Relaxed structures from a DFT study of an O vacancy near the interface of SiO2 on the polar faces of 4H-SiC

They can include metastable forms and reference structures, such as a clean host or a free molecule. Learned potentials proposed many of the starting structures, and made any amorphous part.

A periodic cell (C91H8O62Si120, charge -2), relaxed in r2SCAN:
281
Lattice="11.0972 0 0 -0.4268 11.089 0 -0.8096 0.6209 25.9901" pbc="T T T"
C 4.918 1.654 0.619
C 4.053 4.613 0.648
C 7.962 1.028 0.742
C 0.978 5.279 0.728
C 6.179 6.833 0.673
C 3.189 7.565 0.663
C 8.276 9.033 0.686
C 2.334 10.525 0.737
C 10.864 0.102 0.757
C 1.904 2.366 0.768
C 10.019 3.036 0.791
C 7.034 3.885 0.756
C 9.196 6.056 0.801
C 0.197 8.275 0.796
C 5.305 9.799 0.776
Si 2.78 5.817 1.204
Si 1.487 0.637 1.349
Si 6.58 2.175 1.309
Si 3.643 2.92 1.254
Si 5.71 5.107 1.271
Si 7.853 7.309 1.316
Si 4.88 8.051 1.297
Si 1.934 8.78 1.312
Si 7.027 10.309 1.259
Si 4.038 11.042 1.314
Si 0.618 3.56 1.373
Si 8.735 4.308 1.368
Si -0.211 6.57 1.414
Si 9.993 9.486 1.351
Si 9.64 1.349 1.486
C 6.594 2.142 3.221
C 3.616 2.87 3.202
C 5.744 5.104 3.208
C 2.739 5.827 3.175
C 7.884 7.309 3.22
C 4.889 8.052 3.211
C 1.909 8.787 3.23
C 10.005 9.508 3.249
C 7.035 10.298 3.19
C 4.039 11.025 3.224
C 1.477 0.649 3.251
C 9.607 1.373 3.329
C 0.624 3.592 3.265
C 8.738 4.345 3.254
C -0.216 6.558 3.283
Si 6.169 0.419 3.838
Si 5.31 3.38 3.83
Si 2.346 4.108 3.829
Si 7.439 5.586 3.841
Si 4.453 6.324 3.815
Si 6.594 8.553 3.817
Si 3.615 9.29 3.837
Si 3.19 1.16 3.851
Si 0.22 1.877 3.904
Si 8.298 2.621 3.869
Si 10.45 4.83 3.874
Si 1.501 7.059 3.851
Si 9.586 7.79 3.867
Si 0.628 10.009 3.859
Si 8.729 10.735 3.881
C 6.172 0.407 5.749
C 5.319 3.369 5.749
C 7.451 5.587 5.748
C 4.458 6.332 5.736
C 6.596 8.554 5.734
C 3.187 1.153 5.768
C 0.206 1.884 5.792
C 8.3 2.621 5.764
C 2.345 4.11 5.751
C 10.447 4.838 5.768
C 1.492 7.065 5.758
C 9.589 7.797 5.765
C 3.613 9.291 5.753
C 0.624 10.018 5.771
C 8.728 10.743 5.774
Si 1.486 0.654 6.395
Si 9.583 1.385 6.372
Si 6.589 2.128 6.367
Si 3.617 2.877 6.379
Si 0.643 3.616 6.375
Si 8.732 4.352 6.362
Si 5.736 5.101 6.351
Si 2.765 5.834 6.376
Si -0.214 6.569 6.364
Si 7.87 7.318 6.353
Si 4.889 8.056 6.359
Si 1.912 8.789 6.378
Si 10.015 9.521 6.386
Si 7.018 10.267 6.381
Si 4.04 11.012 6.38
C 5.731 5.105 8.248
C 7.866 7.326 8.24
C 1.482 0.663 8.296
C 9.58 1.385 8.257
C 6.586 2.12 8.262
C 3.618 2.877 8.29
C 0.645 3.62 8.263
C 8.734 4.35 8.252
C 2.762 5.836 8.286
C -0.212 6.575 8.251
C 4.89 8.059 8.268
C 1.911 8.793 8.282
C 10.015 9.528 8.282
C 7.018 10.274 8.286
C 4.04 11.013 8.29
Si 10.041 3.1 8.849
Si 6.996 3.852 8.836
Si 9.164 6.108 8.826
Si 7.877 0.912 8.911
Si 4.887 1.644 8.936
Si 1.913 2.394 8.921
Si 4.038 4.602 8.914
Si 1.055 5.341 8.907
Si 6.167 6.826 8.885
Si 3.192 7.562 8.913
Si 0.202 8.296 8.898
Si 8.3 9.04 8.899
Si 5.312 9.778 8.919
Si 2.336 10.517 8.915
Si -0.661 11.26 8.904
C 10.052 3.091 10.716
C 6.987 3.845 10.694
C 9.163 6.116 10.681
C 7.88 0.92 10.83
C 1.91 2.406 10.835
C 4.04 4.606 10.829
C 1.053 5.34 10.824
C 6.167 6.828 10.791
C 3.195 7.567 10.826
C 0.197 8.293 10.798
C 8.298 9.042 10.802
C 5.312 9.782 10.831
C 2.331 10.522 10.811
C -0.666 11.271 10.804
C 4.884 1.646 10.875
Si 8.734 4.351 11.108
Si 1.475 0.672 11.413
Si 5.773 5.09 11.393
Si -0.256 6.559 11.401
Si 7.883 7.297 11.393
Si 1.9 8.798 11.427
Si 10.016 9.54 11.402
Si 7.023 10.277 11.444
Si 9.589 1.422 11.456
Si 6.608 2.161 11.457
Si 3.604 2.898 11.502
Si 0.605 3.618 11.456
Si 2.767 5.843 11.453
Si 4.902 8.06 11.467
Si 4.026 10.995 11.488
C 8.74 4.338 12.835
C 1.478 0.676 13.273
C 5.816 5.082 13.278
C -0.285 6.534 13.309
C 7.901 7.271 13.294
C 1.88 8.798 13.307
C 10.018 9.557 13.275
C 7.022 10.279 13.335
C 9.586 1.451 13.44
C 6.62 2.178 13.397
C 0.566 3.625 13.411
C 2.786 5.861 13.359
C 4.917 8.058 13.415
C 4.023 10.981 13.418
C 3.585 2.92 13.47
Si 7.637 5.437 13.809
Si 8.357 2.879 13.893
Si 10.197 4.792 13.86
Si 4.555 6.302 13.93
Si 1.423 7.072 13.904
Si 9.595 7.815 13.861
Si 0.618 10.047 13.898
Si 8.73 10.776 13.94
Si 6.175 0.428 13.981
Si 3.163 1.147 13.975
Si 0.228 1.875 13.999
Si 5.348 3.417 13.976
Si 2.249 4.198 14.037
Si 6.66 8.527 13.97
Si 3.556 9.218 14.056
C 8.722 4.407 15.161
H 1.263 7.145 15.35
O 9.53 7.948 15.493
O 0.663 10.219 15.545
O 6.091 0.426 15.598
O 2.951 1.024 15.606
O 5.51 3.643 15.607
O 1.994 4.501 15.642
O 4.794 6.181 15.559
O 6.978 8.566 15.604
O 8.731 10.517 15.572
O 0.432 1.669 15.66
O 3.327 8.953 15.679
Si 8.474 9.009 16.145
Si 1.524 0.55 16.242
H 8.703 4.447 16.247
Si 5.179 4.933 16.536
H 10.399 1.807 17.108
Si 2.379 5.148 17.088
O 2.434 6.767 17.099
Si 3.05 8.271 17.15
Si 6.214 0.768 17.163
O 7.446 1.792 17.348
O 3.863 4.593 17.404
O 4.868 1.507 17.687
O 6.267 5.313 17.66
O 8.724 8.964 17.71
O 1.206 11.512 17.839
O 10.006 1.539 17.949
O 4.49 8.233 17.867
O 6.03 10.435 17.915
O 2.032 9.119 18.081
O 1.441 4.563 18.253
Si 8.609 2.17 18.416
O 8.722 3.795 18.521
O 8.923 6.504 18.724
Si 5.543 9.107 18.718
Si 8.359 8.008 18.963
Si 1.453 10.348 18.979
Si 4.518 2.25 19.095
O 6.745 8.086 19.064
O 2.952 2.602 19.195
Si 5.877 5.064 19.264
O 5.451 3.516 19.38
Si 8.71 5.087 19.512
Si 1.854 3.723 19.607
H 4.841 5.975 19.734
O 0.039 10.062 19.689
O 8.18 1.47 19.805
O 7.224 5.224 20.146
O 4.869 9.599 20.09
O 4.966 1.193 20.216
O 0.509 3.006 20.151
O 2.508 10.694 20.177
O 9 8.646 20.276
O 9.82 4.889 20.649
O 2.445 4.696 20.746
Si 4.05 10.839 20.724
Si 10.069 9.705 20.866
Si 8.681 1.218 21.326
Si -0.455 3.641 21.314
O 9.236 11.007 21.363
O 9.56 2.516 21.733
O 1.125 6.678 21.783
O -0.264 8.959 22.063
O 7.343 1.055 22.242
Si 1.868 5.239 22.24
O 4.473 10.888 22.279
O 0.508 4.215 22.475
Si 0.181 7.558 22.758
Si 6.022 0.639 23.136
O 9.927 6.699 23.136
O 5.248 1.888 23.814
O 8.814 4.433 24.104
O 0.964 7.846 24.119
O 4.998 6.026 24.208
O 2.727 1.394 24.309
O 9.801 2.04 24.319
O 3.59 3.879 24.273
O 6.73 8.293 24.261
O 4.122 8.448 24.288
O 8.688 10.425 24.316
O 6.135 10.769 24.316
O 0.021 11.228 24.327
Si 3.326 5.562 24.432
O 2.268 9.841 24.358
Si 9.597 5.844 24.456
Si 3.961 2.384 24.701
Si 2.502 8.171 24.724
Si 5.349 7.517 24.762
Si 7.285 9.735 24.813
Si 1.555 11.15 24.86
Si 9.667 11.628 24.878
Si 8.816 3.105 25.053
O 7.482 2.105 25.335
O -0.1 5.598 25.289
O 8.569 6.746 25.343
H 6.218 4.526 25.648
H 1.04 3.007 25.66
H -0.612 8.838 25.69
H 4.445 10.397 25.673

A periodic cell (C91H8O62Si120, charge +2), relaxed in r2SCAN:
281
Lattice="11.0972 0 0 -0.4268 11.089 0 -0.8096 0.6209 25.9901" pbc="T T T"
C 4.91 1.679 0.6
C 4.08 4.663 0.631
C 3.154 7.63 0.613
C 10.833 0.144 0.745
C 7.947 1.069 0.727
C 0.968 5.319 0.735
C 6.158 6.89 0.705
C 8.258 9.065 0.687
C 2.302 10.574 0.738
C 1.88 2.407 0.757
C 10.004 3.079 0.777
C 7.021 3.92 0.783
C 9.172 6.093 0.816
C 0.169 8.31 0.787
C 5.286 9.837 0.773
Si 2.727 5.895 1.222
Si 6.585 2.192 1.345
Si 3.604 2.886 1.288
Si 4.862 8.113 1.34
Si 1.879 8.837 1.341
Si 7.016 10.349 1.281
Si 4.016 11.063 1.345
Si 1.445 0.679 1.374
Si 0.596 3.597 1.393
Si 8.743 4.345 1.408
Si 5.785 5.188 1.393
Si -0.234 6.61 1.444
Si 7.86 7.362 1.361
Si 9.97 9.529 1.37
Si 9.618 1.39 1.496
C 2.745 5.861 3.141
C 1.461 0.684 3.249
C 6.584 2.169 3.224
C 3.616 2.912 3.18
C 5.735 5.135 3.239
C 7.872 7.342 3.235
C 4.87 8.089 3.213
C 1.898 8.821 3.222
C 9.992 9.541 3.247
C 7.024 10.332 3.189
C 4.026 11.059 3.222
C 9.594 1.407 3.324
C 0.614 3.626 3.261
C 8.732 4.375 3.268
C -0.228 6.591 3.288
Si 2.331 4.14 3.84
Si 6.586 8.591 3.846
Si 6.162 0.445 3.865
Si 3.174 1.186 3.868
Si 0.203 1.91 3.925
Si 8.293 2.647 3.897
Si 5.309 3.396 3.866
Si 10.443 4.861 3.903
Si 7.451 5.62 3.884
Si 4.442 6.367 3.851
Si 1.487 7.093 3.866
Si 9.579 7.827 3.896
Si 3.598 9.327 3.865
Si 0.611 10.043 3.881
Si 8.72 10.769 3.902
C 2.341 4.137 5.739
C 4.452 6.357 5.738
C 6.587 8.578 5.738
C 6.165 0.43 5.751
C 3.18 1.182 5.761
C 0.198 1.908 5.793
C 8.293 2.644 5.77
C 5.312 3.392 5.751
C 10.442 4.862 5.773
C 7.445 5.611 5.758
C 1.49 7.086 5.751
C 9.582 7.822 5.772
C 3.605 9.317 5.755
C 0.618 10.041 5.77
C 8.721 10.767 5.777
Si 1.478 0.678 6.411
Si 9.576 1.406 6.394
Si 6.585 2.147 6.39
Si 3.611 2.901 6.398
Si 0.637 3.638 6.392
Si 8.728 4.372 6.387
Si 5.731 5.124 6.376
Si 2.759 5.856 6.396
Si -0.22 6.591 6.383
Si 7.865 7.343 6.379
Si 4.883 8.082 6.383
Si 1.905 8.812 6.397
Si 10.008 9.545 6.408
Si 7.013 10.291 6.404
Si 4.035 11.036 6.399
C 7.863 7.343 8.248
C 1.48 0.677 8.294
C 9.578 1.399 8.262
C 6.584 2.135 8.266
C 3.616 2.892 8.289
C 0.645 3.636 8.263
C 8.732 4.366 8.257
C 5.73 5.12 8.252
C 2.76 5.851 8.286
C -0.213 6.591 8.253
C 4.889 8.073 8.271
C 1.907 8.806 8.281
C 10.012 9.544 8.287
C 7.015 10.289 8.292
C 4.036 11.027 8.29
Si 9.163 6.122 8.841
Si 7.876 0.925 8.927
Si 4.886 1.655 8.947
Si 1.911 2.406 8.931
Si 10.04 3.114 8.86
Si 6.994 3.865 8.852
Si 4.037 4.615 8.925
Si 1.053 5.354 8.919
Si 6.166 6.84 8.904
Si 3.191 7.577 8.924
Si 0.199 8.309 8.912
Si 8.298 9.055 8.917
Si 5.311 9.791 8.934
Si 2.332 10.53 8.925
Si -0.663 11.274 8.918
C 10.052 3.099 10.717
C 6.987 3.851 10.703
C 9.165 6.123 10.689
C 7.882 0.925 10.837
C 1.912 2.41 10.833
C 4.045 4.61 10.827
C 1.056 5.347 10.825
C 6.17 6.832 10.803
C 3.199 7.576 10.825
C 0.198 8.299 10.802
C 8.3 9.049 10.81
C 5.314 9.784 10.838
C 2.329 10.525 10.812
C -0.664 11.278 10.809
C 4.888 1.645 10.871
Si 8.735 4.357 11.118
Si 1.476 0.677 11.421
Si 5.774 5.094 11.41
Si 2.774 5.851 11.449
Si -0.253 6.564 11.41
Si 7.886 7.303 11.409
Si 1.901 8.8 11.434
Si 10.018 9.546 11.411
Si 9.592 1.43 11.463
Si 6.609 2.163 11.466
Si 3.612 2.895 11.493
Si 0.606 3.622 11.456
Si 4.905 8.061 11.483
Si 7.024 10.281 11.455
Si 4.023 10.993 11.491
C 8.743 4.337 12.842
C 1.482 0.673 13.282
C 5.822 5.077 13.299
C 2.799 5.86 13.343
C -0.278 6.532 13.316
C 7.907 7.271 13.31
C 1.883 8.787 13.314
C 10.022 9.558 13.283
C 7.026 10.277 13.345
C 9.592 1.455 13.441
C 6.624 2.17 13.407
C 3.6 2.905 13.442
C 0.574 3.62 13.405
C 4.926 8.047 13.438
C 4.019 10.966 13.417
Si 7.644 5.437 13.82
Si 8.362 2.875 13.897
Si 10.207 4.789 13.861
Si 1.432 7.058 13.904
Si 9.605 7.814 13.87
Si 0.624 10.039 13.901
Si 8.736 10.783 13.938
Si 6.167 0.417 13.972
Si 3.171 1.142 13.968
Si 0.233 1.872 14.004
Si 5.351 3.406 13.98
Si 2.279 4.179 13.97
Si 4.56 6.29 13.953
Si 6.669 8.526 13.988
Si 3.556 9.196 14.067
C 8.732 4.402 15.164
H 1.291 7.107 15.356
O 9.55 7.958 15.507
O 6.023 0.391 15.592
O 2.97 1.034 15.609
O 5.481 3.606 15.625
O 2.109 4.451 15.575
O 4.772 6.141 15.602
O 7 8.576 15.629
O 0.688 10.203 15.553
O 8.743 10.542 15.577
O 0.43 1.648 15.676
O 3.318 8.867 15.691
Si 8.502 9.031 16.138
Si 1.547 0.539 16.226
H 8.717 4.441 16.248
Si 5.174 4.887 16.564
Si 2.393 5.045 17.031
Si 6.201 0.733 17.135
H 10.392 1.565 17.061
Si 3.038 8.174 17.147
O 7.437 1.786 17.244
O 2.387 6.663 17.183
O 3.873 4.559 17.488
O 6.302 5.22 17.691
O 8.779 9.008 17.717
O 4.901 1.489 17.764
O 1.235 11.491 17.841
O 9.988 1.369 17.924
O 4.484 8.155 17.881
O 6.036 10.402 17.898
O 1.353 4.211 17.984
O 2.015 9.038 18.075
Si 8.609 2.074 18.303
O 8.902 3.693 18.484
O 9.041 6.504 18.62
Si 5.569 9.046 18.668
Si 8.419 8.005 18.913
Si 1.47 10.294 18.936
O 6.807 8.045 19.026
Si 4.606 2.208 19.181
Si 6.012 4.992 19.303
Si 8.85 5.066 19.313
O 3.043 2.607 19.363
Si 1.748 3.521 19.389
O 5.55 3.462 19.505
O 8.057 1.425 19.688
O 0.072 10.033 19.716
H 5.054 5.929 19.878
O 0.515 2.676 20.102
O 7.45 5.127 20.103
O 4.928 9.532 20.07
O 2.53 10.62 20.142
O 4.99 1.127 20.305
O 1.903 4.874 20.334
O 9.1 8.522 20.282
O 10.195 4.86 20.388
Si 4.058 10.736 20.688
Si 10.055 9.708 20.83
Si 8.505 1.105 21.191
Si -0.509 3.298 21.183
Si 0.647 5.384 21.172
O 9.135 10.978 21.244
O 0.759 6.911 21.502
O 9.343 2.464 21.626
O 7.233 0.932 22.165
O -0.343 9.155 22.202
O 0.31 4.208 22.276
O 4.407 10.711 22.28
Si 0.109 7.729 22.769
Si 5.519 11.594 23.076
O 9.945 6.799 23.203
O 5.176 1.754 23.768
O 1.255 7.757 23.91
O 8.826 4.487 24.09
O 3.732 3.802 24.152
O 2.585 1.532 24.31
O 9.767 2.079 24.282
O 5.126 5.99 24.318
O 3.926 8.136 24.258
O 6.644 8.327 24.258
O 2.294 10.056 24.303
O 8.637 10.462 24.299
O 6.079 10.748 24.326
O -0.046 11.239 24.32
Si 9.569 5.897 24.496
Si 3.969 2.255 24.701
Si 5.334 7.565 24.839
Si 2.43 8.52 24.751
Si 7.259 9.763 24.832
Si 1.453 11.289 24.891
Si 9.6 11.669 24.875
Si 8.795 3.149 25.043
Si 3.972 5.108 24.981
O 7.442 2.167 25.313
O -0.097 5.721 25.287
O 8.505 6.777 25.35
H 1.007 3.042 25.651
H 6.327 4.538 25.682
H -0.671 8.885 25.681
H 4.446 10.462 25.671

A periodic cell (C91H8O62Si120, charge +2), relaxed in r2SCAN:
281
Lattice="11.0972 0 0 -0.4268 11.089 0 -0.8096 0.6209 25.9901" pbc="T T T"
C 3.985 4.64 0.444
C 4.892 1.648 0.595
C 3.142 7.631 0.631
C 10.812 0.103 0.741
C 7.928 1.04 0.703
C 1.84 2.376 0.729
C 6.987 3.888 0.728
C 0.929 5.292 0.697
C 6.12 6.849 0.651
C 8.24 9.019 0.677
C 2.283 10.562 0.73
C 9.975 3.044 0.759
C 9.158 6.058 0.758
C 0.155 8.29 0.782
C 5.269 9.816 0.754
Si 3.578 2.91 1.186
Si 5.674 5.123 1.23
Si 2.715 5.861 1.155
Si 6.996 10.321 1.241
Si 6.549 2.177 1.308
Si 7.81 7.32 1.314
Si 4.848 8.086 1.309
Si 1.865 8.827 1.329
Si 3.997 11.053 1.321
Si 1.419 0.658 1.353
Si 0.561 3.573 1.363
Si 8.694 4.312 1.35
Si -0.261 6.596 1.411
Si 9.943 9.497 1.357
Si 9.597 1.361 1.474
C 3.587 2.898 3.13
C 2.717 5.842 3.109
C 1.439 0.666 3.238
C 6.564 2.148 3.201
C 0.588 3.606 3.242
C 8.703 4.355 3.228
C 5.691 5.106 3.151
C 7.848 7.311 3.201
C 4.856 8.069 3.194
C 1.877 8.807 3.216
C 9.972 9.517 3.24
C 7.008 10.309 3.166
C 4.008 11.038 3.209
C 9.573 1.385 3.31
C -0.25 6.568 3.262
Si 6.14 0.43 3.836
Si 3.155 1.181 3.831
Si 5.274 3.388 3.811
Si 2.31 4.125 3.801
Si 7.401 5.59 3.823
Si 4.419 6.34 3.8
Si 1.469 7.076 3.836
Si 6.564 8.571 3.815
Si 3.581 9.31 3.843
Si 0.181 1.894 3.903
Si 8.266 2.632 3.864
Si 10.412 4.842 3.868
Si 9.55 7.804 3.869
Si 0.59 10.028 3.865
Si 8.696 10.751 3.88
C 6.15 0.415 5.733
C 3.164 1.171 5.739
C 8.275 2.63 5.749
C 5.291 3.378 5.718
C 2.322 4.123 5.717
C 7.419 5.593 5.721
C 4.433 6.341 5.708
C 1.473 7.073 5.732
C 6.572 8.563 5.716
C 3.589 9.303 5.74
C 0.181 1.896 5.78
C 10.421 4.848 5.75
C 9.564 7.804 5.752
C 0.602 10.029 5.761
C 8.704 10.753 5.763
Si 5.71 5.106 6.345
Si 7.846 7.322 6.349
Si 1.465 0.667 6.393
Si 9.561 1.395 6.375
Si 6.566 2.135 6.363
Si 3.594 2.889 6.373
Si 0.62 3.626 6.37
Si 8.708 4.359 6.357
Si 2.745 5.84 6.37
Si -0.234 6.575 6.361
Si 4.867 8.064 6.357
Si 1.891 8.796 6.379
Si 9.994 9.529 6.388
Si 6.998 10.275 6.383
Si 4.019 11.024 6.377
C 6.567 2.128 8.249
C 8.717 4.359 8.237
C 5.712 5.113 8.231
C -0.225 6.583 8.239
C 7.848 7.333 8.226
C 1.467 0.673 8.285
C 9.563 1.394 8.251
C 3.6 2.888 8.275
C 0.631 3.631 8.253
C 2.746 5.844 8.27
C 4.873 8.066 8.255
C 1.896 8.799 8.272
C 9.998 9.537 8.273
C 7 10.281 8.276
C 4.022 11.023 8.277
Si 6.982 3.857 8.834
Si 9.153 6.115 8.824
Si 7.864 0.917 8.915
Si 4.872 1.651 8.939
Si 1.901 2.401 8.927
Si 10.029 3.107 8.853
Si 4.023 4.608 8.917
Si 1.045 5.347 8.913
Si 6.154 6.831 8.885
Si 3.18 7.565 8.918
Si 0.19 8.301 8.902
Si 8.287 9.045 8.902
Si 5.298 9.783 8.92
Si 2.323 10.522 8.917
Si -0.672 11.266 8.909
C 10.049 3.097 10.719
C 6.978 3.851 10.684
C 9.156 6.124 10.673
C 7.873 0.925 10.824
C 1.902 2.415 10.833
C 4.031 4.613 10.824
C 1.048 5.346 10.824
C 6.159 6.833 10.781
C 3.187 7.569 10.825
C 0.189 8.299 10.791
C 8.29 9.048 10.795
C 5.304 9.787 10.824
C 2.323 10.527 10.806
C -0.673 11.279 10.799
C 4.873 1.655 10.868
Si 8.718 4.366 11.111
Si 1.465 0.682 11.424
Si 5.762 5.1 11.399
Si -0.265 6.567 11.412
Si 7.872 7.307 11.399
Si 1.889 8.805 11.436
Si 10.005 9.549 11.41
Si 9.578 1.431 11.471
Si 6.598 2.17 11.462
Si 3.594 2.91 11.519
Si 0.599 3.631 11.48
Si 2.757 5.849 11.478
Si 4.894 8.067 11.478
Si 7.013 10.285 11.453
Si 4.017 11.005 11.495
C 8.75 4.333 12.835
C 1.481 0.68 13.276
C 5.822 5.08 13.272
C -0.282 6.535 13.309
C 7.904 7.269 13.29
C 1.881 8.798 13.307
C 10.021 9.56 13.275
C 7.025 10.28 13.336
C 9.589 1.452 13.442
C 6.624 2.179 13.387
C 0.572 3.631 13.432
C 2.788 5.86 13.385
C 4.925 8.057 13.413
C 4.027 10.983 13.415
C 3.587 2.926 13.479
Si 7.636 5.442 13.816
Si 8.355 2.883 13.904
Si 10.195 4.799 13.877
Si 1.42 7.079 13.927
Si 9.597 7.819 13.866
Si 0.62 10.051 13.911
Si 6.177 0.434 13.991
Si 3.168 1.152 13.984
Si 0.23 1.877 14.021
Si 5.354 3.418 13.986
Si 4.563 6.303 13.95
Si 6.665 8.531 13.987
Si 8.731 10.778 13.955
Si 2.25 4.203 14.097
Si 3.56 9.22 14.058
C 8.713 4.415 15.163
H 1.254 7.15 15.373
O 9.543 7.946 15.491
O 6.108 0.454 15.602
O 2.969 1.029 15.609
O 5.547 3.636 15.606
O 4.839 6.171 15.567
O 7 8.566 15.612
O 0.677 10.222 15.551
O 8.743 10.518 15.58
O 0.446 1.667 15.671
O 2.007 4.482 15.715
O 3.341 8.945 15.667
H 8.688 4.456 16.25
Si 8.498 9.008 16.162
Si 1.545 0.551 16.253
Si 5.237 4.925 16.549
H 10.454 1.79 17.15
O 2.48 6.756 17.101
Si 3.11 8.254 17.142
Si 6.277 0.753 17.176
Si 2.444 5.141 17.158
O 7.505 1.788 17.36
O 3.931 4.575 17.425
O 6.34 5.292 17.663
O 8.79 8.95 17.721
O 1.68 0.428 17.846
O 4.931 1.46 17.754
O 4.579 8.191 17.797
O 6.129 10.4 17.877
O 10.07 1.525 17.995
O 2.118 9.117 18.084
Si 8.664 2.156 18.436
O 1.602 4.63 18.442
O 8.806 3.778 18.571
Si 5.624 9.063 18.656
O 9.031 6.49 18.755
Si 8.436 7.987 18.971
Si 1.516 10.341 18.965
O 6.82 8.05 19.054
Si 4.635 2.223 19.161
O 3.08 2.622 19.323
Si 5.97 5.042 19.271
O 5.589 3.48 19.406
Si 8.795 5.081 19.544
H 4.908 5.924 19.743
O 0.106 10.038 19.68
O 8.226 1.445 19.824
Si 1.998 3.73 19.756
O 4.901 9.55 20.003
O 7.306 5.237 20.167
O 2.559 10.694 20.173
O 5.059 1.161 20.294
O 0.639 3.023 20.284
O 9.07 8.624 20.3
O 9.895 4.882 20.712
Si 4.111 10.775 20.675
Si -0.957 9.699 20.849
O 2.577 4.614 21.023
Si 8.742 1.181 21.326
Si -0.412 3.622 21.372
O 9.321 10.99 21.389
O 9.609 2.489 21.762
O 1.244 6.65 21.919
O -0.152 8.97 22.064
O 4.55 10.698 22.236
O 7.409 0.966 22.261
Si 1.84 5.193 22.373
O 0.513 4.211 22.611
Si 0.244 7.591 22.775
Si 5.644 11.573 23.067
O 9.985 6.758 23.156
O 5.227 1.639 23.81
O 3.915 3.709 24.116
O 8.803 4.453 24.079
O 1.099 7.864 24.138
O 4.952 5.984 24.213
O 3.885 8.193 24.246
O 2.591 1.554 24.324
O 9.731 2.018 24.308
O 6.627 8.237 24.252
O 2.334 10.099 24.307
O 8.677 10.349 24.319
O 6.131 10.679 24.32
O -0.043 11.221 24.312
Si 3.48 5.215 24.408
Si 9.576 5.863 24.423
Si 4.024 2.227 24.683
Si 5.261 7.489 24.761
Si 2.405 8.563 24.776
Si 7.272 9.662 24.806
Si 1.458 11.308 24.87
Si 9.592 11.606 24.86
Si 8.767 3.113 25.018
O 7.415 2.132 25.31
O -0.12 5.656 25.275
O 8.551 6.772 25.319
H 0.938 3.006 25.623
H 6.202 4.489 25.621
H -0.672 8.866 25.677
H 4.436 10.441 25.65
